Relaxed structures from a DFT study of a vacancy of Ca next to a vacancy of F in CaF2 (Fm-3m)

They can include metastable forms and reference structures, such as a clean host or a free molecule. Learned potentials proposed many of the starting structures, and made any amorphous part.

A periodic cell (Ca39F79, charge -1), relaxed in r2SCAN:
118
Lattice="-5.4383 8.1575 8.1575 -8.1575 8.1575 -5.4383 -8.1575 -5.4383 8.1575" pbc="T T T"
F -6.809 6.797 -4.079
Ca -8.162 5.437 -2.708
F -6.81 4.079 -1.35
F -4.08 4.074 -1.361
F -6.783 6.804 -1.358
F -9.472 6.823 -1.348
F -9.458 9.543 -1.333
Ca -2.719 2.717 0.007
Ca -10.877 5.446 -0.002
Ca -5.429 5.438 -0.008
Ca -8.139 8.196 0.004
Ca -10.848 10.876 -0.001
Ca -8.164 2.688 0.055
F -6.658 1.52 1.23
F -4.009 1.346 1.375
F -1.314 1.371 1.385
F -12.237 4.077 1.355
F -9.512 4.112 1.359
F -4.076 4.072 1.357
F -6.801 4.185 1.361
F -12.233 6.795 1.353
F -9.508 6.827 1.35
F -6.79 6.924 1.355
F -12.223 9.532 1.358
F -9.517 9.518 1.395
F -12.143 12.237 1.361
Ca -2.698 0.001 2.721
Ca -10.826 2.678 2.716
Ca -5.462 2.689 2.726
Ca -13.587 5.43 2.719
Ca -8.15 5.466 2.715
Ca -10.901 8.149 2.711
Ca -13.6 10.87 2.711
F -4.009 -1.345 4.065
F -12.28 1.334 4.054
F -3.979 1.364 4.084
F -14.94 4.08 4.085
F -12.223 4.067 4.071
F -9.494 4.14 4.052
F -6.796 4.137 4.066
F -4.065 4.077 4.094
F -12.239 6.794 4.052
F -9.517 6.828 4.072
F -6.797 6.803 4.087
F -14.954 9.525 4.084
F -12.248 9.514 4.069
F -9.559 9.497 4.127
F -14.968 12.244 4.075
F -12.274 12.237 4.082
F -14.944 14.955 4.079
F -6.658 -1.489 4.239
F -9.646 1.497 4.216
F -6.636 1.494 4.213
F -14.947 6.793 4.205
Ca -8.164 -2.665 5.408
Ca -10.826 -0.003 5.397
Ca -5.462 0.007 5.408
Ca -13.569 2.693 5.413
Ca -8.137 2.674 5.394
Ca -10.841 5.429 5.406
Ca -5.442 5.43 5.431
Ca -13.588 8.172 5.449
Ca -16.328 10.914 5.425
Ca -16.297 5.442 5.477
Ca -8.171 8.144 5.476
Ca -10.91 10.876 5.475
F -12.234 6.78 6.714
F -14.982 9.525 6.728
F -6.81 -4.069 6.799
F -9.512 -1.36 6.831
F -12.223 1.351 6.786
F -12.177 4.046 6.765
F -14.897 4.069 6.788
F -9.487 4.066 6.786
F -6.754 4.08 6.8
F -17.675 6.833 6.799
F -9.529 6.786 6.804
F -6.811 6.794 6.806
F -12.268 9.502 6.762
F -9.536 9.514 6.82
F -17.717 9.565 6.778
F -14.967 12.246 6.796
F -17.694 12.258 6.795
F -6.801 -1.359 6.904
F -9.494 1.332 6.859
F -6.796 1.347 6.857
F -14.953 6.799 7.074
Ca -10.841 2.686 8.148
Ca -13.448 5.374 8.093
Ca -16.384 8.298 8.1
Ca -8.162 -5.428 8.156
Ca -8.15 -0.005 8.186
Ca -8.167 5.435 8.155
Ca -10.922 8.163 8.214
Ca -19.068 10.913 8.157
F -12.202 6.674 9.393
F -15.087 9.559 9.39
F -9.508 -1.369 9.547
F -12.239 1.333 9.513
F -9.517 1.353 9.547
F -12.234 3.995 9.499
F -9.529 4.085 9.505
F -14.953 4.354 9.519
F -17.421 6.805 9.525
F -9.493 6.803 9.522
F -20.431 9.52 9.518
F -17.767 9.521 9.501
Ca -10.901 -0.009 10.868
Ca -13.588 2.73 10.891
Ca -10.922 5.495 10.882
Ca -19.04 8.166 10.885
Ca -16.384 5.38 11.018
F -12.248 1.35 12.233
F -14.982 4.008 12.245
F -12.268 4.043 12.221
F -17.767 6.782 12.241
F -15.087 6.671 12.278
F -14.967 4.076 14.965

A periodic cell (Ca39F79, charge -2, net moment 1 μB), relaxed in r2SCAN:
118
Lattice="-5.4383 8.1575 8.1575 -8.1575 8.1575 -5.4383 -8.1575 -5.4383 8.1575" pbc="T T T"
F -6.82 6.806 -4.071
Ca -8.157 5.433 -2.709
F -6.796 4.081 -1.36
F -4.076 4.074 -1.356
F -9.474 6.803 -1.354
F -6.781 6.798 -1.358
F -9.478 9.521 -1.356
Ca -8.157 2.68 0.04
Ca -2.714 2.718 0.005
Ca -10.871 5.444 -0.002
Ca -5.431 5.424 0.002
Ca -8.133 8.182 0.009
Ca -10.867 10.879 0.002
F -6.651 1.498 1.215
F -12.23 6.801 1.345
F -12.238 9.527 1.347
F -4.004 1.344 1.365
F -1.316 1.365 1.364
F -12.234 4.083 1.355
F -9.509 4.147 1.363
F -6.801 4.138 1.365
F -4.072 4.064 1.363
F -9.512 6.836 1.351
F -6.79 6.812 1.353
F -9.515 9.528 1.363
F -12.259 12.237 1.36
Ca -2.691 -0.001 2.718
Ca -10.843 2.686 2.72
Ca -5.47 2.674 2.719
Ca -13.589 5.441 2.705
Ca -8.158 5.457 2.715
Ca -10.879 8.175 2.702
Ca -13.615 10.871 2.705
F -12.23 6.804 4.04
F -12.241 9.526 4.044
F -4.004 -1.354 4.063
F -4.002 1.35 4.069
F -12.301 1.356 4.075
F -14.939 4.08 4.078
F -12.233 4.085 4.077
F -9.508 4.147 4.067
F -6.807 4.131 4.067
F -4.081 4.066 4.088
F -14.947 6.792 4.092
F -9.521 6.834 4.072
F -6.803 6.799 4.087
F -14.961 9.526 4.079
F -9.53 9.525 4.086
F -14.969 12.239 4.08
F -12.277 12.235 4.08
F -14.931 14.95 4.073
F -6.651 -1.504 4.217
F -9.664 1.504 4.223
F -6.656 1.494 4.213
Ca -8.157 -2.679 5.399
Ca -10.843 0.001 5.405
Ca -5.47 0 5.393
Ca -13.577 2.719 5.438
Ca -8.16 2.678 5.397
Ca -10.871 5.441 5.43
Ca -5.458 5.425 5.433
Ca -13.59 8.164 5.425
Ca -8.164 8.172 5.44
Ca -10.881 10.879 5.439
Ca -16.29 5.447 5.463
Ca -16.322 10.879 5.453
F -12.237 6.804 6.723
F -14.954 9.516 6.741
F -12.243 9.514 6.731
F -6.796 -4.078 6.8
F -6.807 1.348 6.85
F -12.233 1.358 6.804
F -14.927 4.076 6.795
F -12.217 4.072 6.791
F -9.517 4.076 6.795
F -6.807 4.079 6.798
F -17.673 6.802 6.808
F -14.936 6.816 6.778
F -9.517 6.796 6.792
F -6.812 6.8 6.8
F -17.688 9.524 6.805
F -9.518 9.522 6.801
F -17.676 12.24 6.802
F -14.957 12.241 6.796
F -9.509 -1.356 6.866
F -6.801 -1.354 6.857
F -9.508 1.348 6.866
Ca -8.157 -5.428 8.152
Ca -8.158 -0.004 8.176
Ca -10.871 2.711 8.16
Ca -8.171 5.436 8.155
Ca -13.575 5.467 8.186
Ca -16.289 8.17 8.195
Ca -10.909 8.157 8.19
Ca -19.038 10.878 8.16
F -12.091 6.65 9.369
F -15.102 9.659 9.378
F -12.23 1.321 9.523
F -12.236 4.004 9.523
F -14.936 4.06 9.535
F -9.517 4.073 9.515
F -17.719 6.817 9.536
F -9.451 6.802 9.521
F -20.434 9.519 9.516
F -17.751 9.518 9.53
F -9.512 -1.368 9.555
F -9.521 1.353 9.553
Ca -10.879 -0.017 10.894
Ca -13.59 2.707 10.883
Ca -16.289 5.476 10.889
Ca -10.909 5.472 10.876
Ca -19.059 8.162 10.881
F -12.241 1.325 12.245
F -14.954 4.022 12.235
F -12.243 4.012 12.233
F -17.751 6.811 12.237
F -15.103 6.659 12.378
F -14.957 4.077 14.96
